Relaxed crystal structures

FeSb (P63/mmc), relaxed in PBEsol:
{"group": "P6_3/mmc", "cell": {"a": 3.953, "c": 4.968}, "sites": [["Fe", "2a", 0, 0, 0], ["Sb", "2c", "1/3", "2/3", 0.25]]}

RuSb (P63/mmc), relaxed in r2SCAN:
{"group": "P6_3/mmc", "cell": {"a": 3.911, "c": 5.735}, "sites": [["Ru", "2a", 0, 0, 0], ["Sb", "2c", "1/3", "2/3", 0.25]]}

ScIr2Sb (I4/mmm), relaxed in r2SCAN:
{"group": "I4/mmm", "cell": {"a": 4.179, "c": 7.609}, "sites": [["Sc", "2a", 0, 0, 0], ["Ir", "4d", 0, 0.5, 0.25], ["Sb", "2b", 0, 0, 0.5]]}

ScTi2Rh4Sb (I4/mmm), relaxed in r2SCAN:
{"group": "I4/mmm", "cell": {"a": 5.97, "c": 7.033}, "sites": [["Sb", "2a", 0, 0, 0], ["Sc", "2b", 0, 0, 0.5], ["Ti", "4c", 0, 0.5, 0], ["Rh", "8f", 0.25, 0.25, 0.25]]}

ScTi2Rh4Sb (P4/mmm), relaxed in r2SCAN:
{"group": "P4/mmm", "cell": {"a": 4.179, "c": 7.177}, "sites": [["Sb", "1a", 0, 0, 0], ["Ti", "1c", 0.5, 0.5, 0], ["Ti", "1b", 0, 0, 0.5], ["Sc", "1d", 0.5, 0.5, 0.5], ["Rh", "4i", 0, 0.5, 0.2427]]}

Ti2Rh4GaSb (P4/mmm), relaxed in r2SCAN:
{"group": "P4/mmm", "cell": {"a": 4.06, "c": 7.182}, "sites": [["Sb", "1a", 0, 0, 0], ["Ti", "1c", 0.5, 0.5, 0], ["Ti", "1b", 0, 0, 0.5], ["Ga", "1d", 0.5, 0.5, 0.5], ["Rh", "4i", 0, 0.5, 0.2663]]}

Ru2VSb (I4/mmm), no spin, relaxed in r2SCAN:
{"group": "I4/mmm", "cell": {"a": 4.1, "c": 7.081}, "sites": [["V", "2a", 0, 0, 0], ["Ru", "4d", 0, 0.5, 0.25], ["Sb", "2b", 0, 0, 0.5]]}

Ru2TaSb (I4/mmm), relaxed in r2SCAN:
{"group": "I4/mmm", "cell": {"a": 4.177, "c": 7.325}, "sites": [["Ta", "2a", 0, 0, 0], ["Ru", "4d", 0, 0.5, 0.25], ["Sb", "2b", 0, 0, 0.5]]}

W2Ru4GaSb (P4/mmm), relaxed in r2SCAN:
{"group": "P4/mmm", "cell": {"a": 4.115, "c": 7.046}, "sites": [["Sb", "1a", 0, 0, 0], ["W", "1c", 0.5, 0.5, 0], ["W", "1b", 0, 0, 0.5], ["Ga", "1d", 0.5, 0.5, 0.5], ["Ru", "4i", 0, 0.5, 0.2662]]}

W2Os4GaSb (P4/mmm), relaxed in r2SCAN:
{"group": "P4/mmm", "cell": {"a": 4.111, "c": 7.209}, "sites": [["Sb", "1a", 0, 0, 0], ["W", "1c", 0.5, 0.5, 0], ["W", "1b", 0, 0, 0.5], ["Ga", "1d", 0.5, 0.5, 0.5], ["Os", "4i", 0, 0.5, 0.2663]]}

Hf2Rh4GaSb (P4/mmm), relaxed in r2SCAN:
{"group": "P4/mmm", "cell": {"a": 4.181, "c": 7.335}, "sites": [["Sb", "1a", 0, 0, 0], ["Hf", "1c", 0.5, 0.5, 0], ["Hf", "1b", 0, 0, 0.5], ["Ga", "1d", 0.5, 0.5, 0.5], ["Rh", "4i", 0, 0.5, 0.2641]]}
